Relaxed surfaces of SrCrReO6 (P312)

Miller indices refer to the conventional cell with roughly a = 5.2 Å, c = 5.2 Å. A slab's termination, or an adsorbate's site, needn't be the most stable one. Unless it was free, the lattice is the bulk crystal's, which may come from another functional.

A (10-11) slab (8 Cr, 48 O, 8 Re and 8 Sr atoms, net moment 0.2 μB), relaxed in r2SCAN with the first 30 atoms held:
72
Lattice="7.3791 0 0 3.5775 9.6359 0 0 0 27.7837" pbc="T T F"
O 0.266 0.546 11.222
O 2.054 5.364 11.222
Re 3.468 4.199 11.637
Re 5.257 9.017 11.637
O 4.648 2.764 11.908
O 6.437 7.582 11.908
Sr 7.16 2.824 12.212
Sr 8.949 7.642 12.212
O 2.29 2.998 12.47
O 4.079 7.816 12.47
Cr 3.47 1.459 12.772
Cr 5.259 6.277 12.772
O 1.992 0.268 13.262
O 4.94 0.263 13.27
O 3.781 5.086 13.262
O 6.729 5.081 13.27
O 6.667 1.901 14.514
O 8.456 6.719 14.514
O 3.843 1.957 14.634
O 5.632 6.775 14.634
Re 5.252 0.788 15.046
Re 7.041 5.606 15.046
O 8.217 4.166 15.311
O 10.006 8.984 15.311
Sr 3.349 4.24 15.607
Sr 5.138 9.058 15.607
O 5.863 4.399 15.871
O 7.651 9.217 15.871
Cr 7.04 2.864 16.183
Cr 8.829 7.681 16.183
O 5.989 3.743 7.547
O 7.749 8.507 7.467
O 8.677 3.781 7.689
O 10.525 8.659 7.759
O 2.776 6.163 8.342
Re 9.023 7.711 8.341
O 1.033 1.412 8.425
Re 7.267 2.938 8.414
Sr 5.321 6.258 8.843
Sr 3.539 1.342 8.867
O 6.075 1.561 8.931
O 7.811 6.34 9.065
Cr 7.288 0.074 9.31
Cr 9.075 4.94 9.347
O 3.168 3.673 9.834
O 4.997 8.519 9.83
O 9.317 8.593 9.928
O 7.46 3.771 9.973
O 3.098 0.519 11.098
O 4.873 5.346 11.084
O 5.557 1.686 16.67
O 7.345 6.502 16.667
O 1.02 1.579 16.807
O 2.816 6.397 16.776
O 3.003 2.913 17.908
O 4.804 7.725 17.901
O 7.502 3.546 17.966
O 9.289 8.367 17.961
Re 1.162 2.146 18.595
Re 2.948 6.941 18.576
Sr 4.786 0.817 18.818
Sr 6.579 5.654 18.82
O 2.271 0.566 18.968
O 4.112 5.381 18.979
O 7.25 1.296 19.383
Cr 3.485 3.757 19.424
O 9.064 6.06 19.37
Cr 5.253 8.565 19.422
O 1.827 3.17 20.001
O 3.612 8.025 19.986
O 4.707 2.924 20.118
O 6.483 7.749 20.122

A (0001) slab (8 Cr, 48 O, 8 Re and 8 Sr atoms), relaxed in r2SCAN:
72
Lattice="8.8997 0 0 0 10.2785 0 0 0 25.993" pbc="T T F"
Sr 4.263 2.634 8.217
Sr 4.263 7.773 8.217
O 1.977 3.822 9.092
O 1.977 8.961 9.092
O 2.64 1.397 9.209
O 4.567 4.676 9.233
O 2.64 6.536 9.209
O 4.567 9.815 9.233
O 8.889 2.021 9.291
O 7.121 4.315 9.329
O 8.889 7.161 9.291
O 7.121 9.455 9.33
O 6.07 1.697 9.388
O 6.07 6.836 9.388
Re 1.447 2.48 10.264
Cr 2.969 5.02 10.329
Re 1.447 7.619 10.264
Cr 2.969 10.159 10.329
Re 5.987 0.093 10.418
Cr 7.431 2.69 10.372
Re 5.987 5.232 10.418
Cr 7.431 7.829 10.372
O 1.615 0.928 11.304
O 1.615 6.067 11.304
O 4.461 0.581 11.407
O 0.12 3.26 11.354
O 2.747 3.375 11.359
O 4.461 5.72 11.407
O 0.12 8.399 11.354
O 2.747 8.514 11.359
O 7.182 1.057 11.454
O 6.154 3.7 11.482
O 7.182 6.196 11.454
O 6.154 8.84 11.482
Sr 4.454 2.575 13
Sr 0.009 5.138 13.001
Sr 4.454 7.714 13
Sr 0.009 10.277 13.001
O 2.728 1.509 14.543
O 1.708 4.007 14.519
O 2.728 6.649 14.543
O 1.708 9.146 14.519
O 0.01 1.997 14.592
O 7.199 4.342 14.645
O 4.574 4.456 14.644
O 0.01 7.137 14.592
O 7.199 9.481 14.645
O 4.574 9.595 14.644
O 6.066 1.649 14.695
O 6.066 6.788 14.695
Re 1.536 2.476 15.582
Cr 2.982 5.021 15.628
Re 1.536 7.615 15.582
Cr 2.982 10.16 15.628
Re 5.9 0.098 15.735
Cr 7.418 2.696 15.678
Re 5.9 5.237 15.735
Cr 7.418 7.835 15.678
O 1.618 0.872 16.613
O 1.618 6.012 16.613
O 4.439 0.553 16.706
O 2.678 3.392 16.662
O 4.439 5.692 16.706
O 2.678 8.531 16.662
O 7.086 1.182 16.797
O 0.121 3.037 16.77
O 7.086 6.321 16.797
O 0.121 8.176 16.77
O 6.431 3.898 16.912
O 6.431 9.037 16.911
Sr 8.707 5.079 17.784
Sr 8.707 10.218 17.784

A (10-11) slab (8 Cr, 48 O, 8 Re and 8 Sr atoms), relaxed in r2SCAN with the first 30 atoms held:
72
Lattice="7.3791 0 0 3.5775 9.6359 0 0 0 27.7872" pbc="T T F"
O 5.855 3.95 11.23
O 7.644 8.768 11.23
Re 7.264 2.781 11.641
Re 9.053 7.598 11.641
O 1.062 1.341 11.906
O 2.85 6.159 11.906
Sr 3.572 1.415 12.202
Sr 5.361 6.233 12.202
O 6.086 1.574 12.466
O 7.875 6.392 12.466
Cr 7.264 0.038 12.778
Cr 9.052 4.856 12.778
O 3.156 3.669 13.273
O 7.58 3.66 13.27
O 4.945 8.487 13.273
O 9.369 8.478 13.27
O 3.088 0.502 14.514
O 4.877 5.32 14.514
O 0.266 0.546 14.632
O 2.054 5.364 14.632
Re 3.468 4.199 15.046
Re 5.257 9.017 15.046
O 4.648 2.764 15.317
O 6.437 7.582 15.317
Sr 7.16 2.824 15.622
Sr 8.949 7.642 15.622
O 2.29 2.998 15.88
O 4.079 7.816 15.88
Cr 3.47 1.459 16.182
Cr 5.259 6.277 16.182
O 2.396 2.27 7.479
O 4.184 7.088 7.479
O 5.128 2.421 7.754
O 6.917 7.239 7.754
Re 3.668 1.488 8.368
O 6.587 4.776 8.354
Re 5.457 6.306 8.368
O 8.376 9.593 8.354
Sr 9.13 4.796 8.853
Sr 10.919 9.614 8.853
O 2.458 0.134 9.049
O 4.247 4.952 9.049
Cr 5.485 3.504 9.329
Cr 7.274 8.322 9.329
O 6.983 2.272 9.843
O 8.772 7.09 9.843
O 3.917 2.357 9.945
O 5.706 7.175 9.945
O 8.677 3.916 11.096
O 10.466 8.734 11.096
O 1.981 0.284 16.666
O 3.77 5.102 16.666
O 4.821 0.167 16.795
O 6.61 4.985 16.795
O 6.811 1.488 17.91
O 8.599 6.306 17.91
O 3.919 2.125 17.971
O 5.708 6.943 17.971
Re 4.957 0.712 18.59
Re 6.745 5.531 18.59
Sr 2.991 4.232 18.808
Sr 4.78 9.05 18.808
O 7.884 3.961 18.967
O 9.674 8.778 18.967
Cr 7.272 2.33 19.43
O 5.47 4.662 19.381
Cr 9.061 7.148 19.43
O 7.259 9.479 19.381
O 5.627 1.757 20
O 7.416 6.575 20
O 1.124 1.509 20.124
O 2.912 6.327 20.123

A (11-21) slab (8 Cr, 48 O, 8 Re and 8 Sr atoms, net moment 2 μB), relaxed in r2SCAN with the first 43 atoms held:
72
Lattice="7.3791 0 0 -2.0122 7.0994 0 0 0 33.8993" pbc="T T F"
O 2.732 0.033 12.251
O 1.586 4.444 12.326
O 6.017 4.436 12.324
Sr -1.794 6.923 12.478
O 4.291 2.4 12.63
O 3.074 6.66 12.632
O -0.266 2.299 12.705
Cr 3.91 0.763 13.637
Re 5.704 3.125 13.632
O 2.438 1.571 14.647
O 5.392 1.572 14.638
O 4.527 4.262 14.551
Sr 2.017 4.063 14.79
O -0.495 3.788 14.933
O -1.3 6.631 14.942
O 1.524 6.531 15.03
Re 2.122 0.255 15.949
Cr 5.706 4.984 15.943
O 0.943 1.385 16.876
O 4.228 5.788 16.949
O -0.202 5.796 16.951
Sr 5.809 1.176 17.102
O 3.298 0.913 17.256
O 5.324 3.651 17.329
O 2.502 3.752 17.254
Cr 2.121 2.116 18.262
Re 3.915 4.477 18.256
O 2.738 5.614 19.175
O 0.649 2.923 19.272
O 3.604 2.924 19.263
Sr 0.229 5.415 19.415
O 6.303 0.884 19.567
O 5.096 5.14 19.557
O 1.748 0.784 19.654
Re 0.333 1.607 20.573
Cr 3.917 6.336 20.567
O 6.533 2.737 21.5
O 0.021 0.049 21.575
O 4.451 0.041 21.573
Sr 4.02 2.528 21.727
O 1.509 2.265 21.881
O 0.713 5.104 21.878
O 3.535 5.004 21.953
O 0.175 3.452 7.638
O 1.417 1.073 7.987
O 6.052 1.178 8.098
O 4.267 5.533 8.077
Sr -0.726 5.709 8.31
Re 0.135 2.062 8.68
Cr 3.803 6.673 9.229
O 4.148 0.145 9.901
O 7.277 0.149 9.995
O 6.262 2.923 9.968
O 1.277 2.57 10.112
Sr 3.802 2.698 10.184
O 0.474 5.271 10.345
O 3.373 5.221 10.519
Cr 0.078 3.589 11.279
Re 1.896 5.962 11.352
Cr 0.342 3.488 22.878
Re 2.152 5.789 22.914
O 1.014 7.044 23.834
O -1.09 4.301 23.918
O 1.787 4.293 23.878
Sr -1.479 6.782 23.913
O 3.389 6.394 24.21
O 0.002 2.175 24.308
O 4.287 2.629 24.505
Cr 4.378 0.675 25.015
Re 5.933 2.958 25.207
O 5.839 1.37 26.107
O 6.038 4.022 26.533

A (10-12) slab (20 Cr, 120 O, 20 Re and 20 Sr atoms, net moment 0.3 μB), relaxed in r2SCAN with the first 60 atoms held:
180
Lattice="10.2785 0 0 5.1418 20.713 0 0 0 26.3243" pbc="T T F"
O 6.78 8.83 11.342
O 11.919 8.83 11.342
O 6.768 19.192 11.34
O 11.908 19.192 11.34
Re 2.567 0.081 11.618
Re 7.706 0.081 11.618
Re 7.714 10.436 11.615
Re 12.854 10.436 11.615
O 3.172 1.848 11.797
O 8.312 1.848 11.797
O 3.175 12.207 11.793
O 8.315 12.207 11.793
O 4.537 7.302 12.252
O 9.677 7.302 12.252
O 4.54 17.654 12.251
O 9.68 17.654 12.251
Cr 5.146 9.16 12.373
Cr 10.285 9.16 12.373
Cr 5.137 19.519 12.377
Cr 10.277 19.519 12.377
O 1.025 0.456 12.621
O 6.164 0.456 12.621
O 6.178 10.81 12.627
O 11.318 10.81 12.627
Sr 5.141 2.716 13.129
Sr 10.28 2.716 13.129
O 1.534 5.902 13.082
O 6.674 5.902 13.082
Sr 5.142 13.059 13.138
Sr 10.281 13.059 13.138
O 6.688 16.265 13.082
O 11.827 16.265 13.082
O 3.515 9.916 13.155
O 8.655 9.916 13.155
O 8.643 20.268 13.159
O 13.783 20.268 13.159
O 4.197 5.012 13.616
O 9.337 5.012 13.616
O 4.211 15.363 13.618
O 9.351 15.363 13.618
Re 5.138 6.614 13.893
Re 10.277 6.614 13.893
Re 5.146 16.969 13.89
Re 10.285 16.969 13.89
O 5.743 8.381 14.073
O 10.882 8.381 14.073
O 5.746 18.739 14.069
O 10.885 18.739 14.069
O 1.97 3.473 14.527
O 7.109 3.473 14.527
O 7.108 13.834 14.528
O 12.248 13.834 14.528
Cr 7.717 15.693 14.648
Cr 12.856 15.693 14.648
Cr 2.567 5.339 14.653
Cr 7.706 5.339 14.653
O 3.596 6.989 14.897
O 8.735 6.989 14.897
O 8.749 17.342 14.903
O 13.889 17.342 14.903
O 6.142 7.735 7.737
O 11.283 7.73 7.733
O 6.2 18.041 7.737
O 11.341 18.035 7.734
O 4.739 4.893 7.778
O 9.877 4.889 7.778
O 4.762 15.218 7.765
O 9.901 15.214 7.764
Cr 5.087 6.642 8.365
Cr 10.228 6.638 8.363
Cr 5.123 16.957 8.353
Cr 10.264 16.953 8.351
O 1.603 3.204 8.488
O 6.743 3.208 8.489
O 6.729 13.493 8.467
O 11.868 13.491 8.467
Sr 5.283 9.886 8.798
Sr 10.431 9.875 8.8
Sr 5.347 20.142 8.831
Sr 10.49 20.134 8.832
O 3.805 7.506 8.947
O 8.949 7.506 8.949
O 9.431 2.247 8.959
O 4.292 2.25 8.957
O 4.289 12.566 8.962
O 9.427 12.564 8.963
O 9.008 17.856 8.955
O 14.144 17.858 8.955
Re 5.205 3.819 9.225
Re 10.345 3.817 9.225
Re 5.213 14.146 9.219
Re 10.353 14.142 9.219
O 5.787 5.709 9.728
O 10.929 5.705 9.725
O 5.814 16.014 9.72
O 10.955 16.01 9.719
O 2.012 0.712 9.918
O 7.151 0.711 9.918
O 7.153 11.046 9.916
O 12.295 11.045 9.913
Cr 2.621 2.604 10.041
Cr 7.76 2.604 10.042
Cr 7.761 12.944 10.031
Cr 12.901 12.943 10.032
O 3.647 14.548 10.246
O 8.786 14.547 10.246
O 3.662 4.204 10.287
O 8.802 4.203 10.287
O 0.989 3.368 10.82
O 6.127 3.37 10.82
O 4.15 9.745 10.834
O 9.287 9.745 10.833
O 6.123 13.696 10.814
O 11.262 13.693 10.814
O 9.275 20.096 10.833
O 14.415 20.096 10.833
Sr 2.661 6.408 10.915
Sr 7.801 6.407 10.914
Sr 7.816 16.764 10.896
Sr 12.954 16.764 10.897
Sr 2.571 9.301 15.259
Sr 7.711 9.299 15.261
Sr 7.711 19.645 15.267
Sr 12.85 19.648 15.267
O 4.083 2.088 15.382
O 9.225 2.09 15.382
O 4.084 12.448 15.384
O 9.214 12.437 15.381
O 6.08 6.113 15.459
O 11.22 6.112 15.459
O 6.094 16.471 15.454
O 11.232 16.47 15.454
O 1.591 1.169 15.942
O 6.725 1.168 15.939
O 6.726 11.528 15.947
O 11.859 11.53 15.934
Re 2.524 2.761 16.204
Re 7.661 2.761 16.205
Re 7.661 13.119 16.207
Re 12.797 13.119 16.206
O 3.076 4.605 16.402
O 8.211 4.609 16.404
O 8.218 14.959 16.404
O 13.355 14.962 16.404
O 4.529 9.915 16.633
O 9.669 9.913 16.634
O 9.669 20.268 16.636
O 14.811 20.27 16.632
Cr 5.078 1.492 16.976
Cr 10.215 1.493 16.974
Cr 5.07 11.85 16.978
Cr 10.212 11.849 16.979
O 0.938 3.164 17.185
O 6.075 3.162 17.191
O 6.072 13.521 17.181
O 11.211 13.52 17.189
Sr 5.055 5.375 17.47
Sr 10.188 5.376 17.468
Sr 5.052 15.742 17.461
Sr 10.199 15.741 17.464
O 7.107 8.651 17.614
O 12.247 8.651 17.613
O 7.108 19.003 17.622
O 12.248 19.007 17.623
O 3.468 2.325 17.707
O 8.608 2.32 17.706
O 3.459 12.672 17.708
O 8.606 12.684 17.711
Re 5.485 9.139 17.997
Re 10.626 9.139 17.998
Re 5.487 19.497 17.999
Re 10.626 19.498 18.002
O 4.647 7.727 18.609
O 9.788 7.728 18.612
O 4.645 18.085 18.608
O 9.788 18.085 18.61
O 0.478 0.468 18.651
O 5.616 0.47 18.653
O 5.615 10.822 18.652
O 10.756 10.824 18.651
